Relaxed surfaces of ZrTaC2 (R-3m)

Miller indices refer to the conventional cell with roughly a = 3.2 Å, c = 15.9 Å. A slab's termination, or an adsorbate's site, needn't be the most stable one. Unless it was free, the lattice is the bulk crystal's, which may come from another functional.

A (10-14) slab with CO added as an adsorbate (C17OTa8Zr8), relaxed in r2SCAN with the first 16 atoms held:
34
Lattice="6.46 0 0 0 6.4854 0 0 0 21.953" pbc="T T F"
Zr 1.615 1.652 6.341
Zr 4.845 1.652 6.341
C 0 3.367 6.261
C 3.23 3.367 6.261
C 0 6.449 6.306
C 3.23 6.449 6.306
Ta 1.615 4.908 6.46
Ta 4.845 4.908 6.46
C 1.615 4.945 8.502
C 4.845 4.945 8.502
Ta 0 0.058 8.625
Ta 3.23 0.058 8.625
C 1.615 1.592 8.568
C 4.845 1.592 8.568
Zr 0 3.238 8.624
Zr 3.23 3.238 8.624
Ta 1.594 1.622 10.838
Ta 4.866 1.622 10.838
Zr 1.599 4.888 10.838
Zr 4.861 4.888 10.838
C 0 0.068 10.891
C 3.23 0.067 10.87
C 0 3.199 10.904
C 3.23 3.202 10.957
Ta 3.23 3.233 12.997
Zr 0 0.015 13.109
Zr 3.23 0.005 13.096
Ta 0 3.241 13.062
C 1.626 1.688 13.15
C 4.833 1.688 13.15
C 1.628 4.791 13.196
C 4.831 4.791 13.197
C 0.004 3.318 15.289
O 0.007 3.375 16.424

A (10-14) slab with CO added as an adsorbate (C17OTa8Zr8), relaxed in r2SCAN with the first 16 atoms held:
34
Lattice="6.46 0 0 0 6.4854 0 0 0 21.953" pbc="T T F"
Zr 1.615 1.652 6.341
Zr 4.845 1.652 6.341
C 0 3.367 6.261
C 3.23 3.367 6.261
C 0 6.449 6.306
C 3.23 6.449 6.306
Ta 1.615 4.908 6.46
Ta 4.845 4.908 6.46
C 1.615 4.945 8.502
C 4.845 4.945 8.502
Ta 0 0.058 8.625
Ta 3.23 0.058 8.625
C 1.615 1.592 8.568
C 4.845 1.592 8.568
Zr 0 3.238 8.624
Zr 3.23 3.238 8.624
Ta 1.606 1.593 10.831
Ta 4.854 1.593 10.831
Zr 1.608 4.916 10.834
Zr 4.852 4.916 10.834
C 0 0.067 10.861
C 3.23 0.066 10.89
C 3.23 3.2 10.946
C 0 3.199 10.953
Ta 0 3.227 12.993
Ta 3.23 3.238 12.987
Zr 3.23 0.011 13.112
Zr 0 0.001 13.17
C 1.619 1.702 13.15
C 4.841 1.702 13.15
C 1.623 4.769 13.193
C 4.837 4.769 13.193
C 0.006 6.155 15.54
O 0.009 5.92 16.649
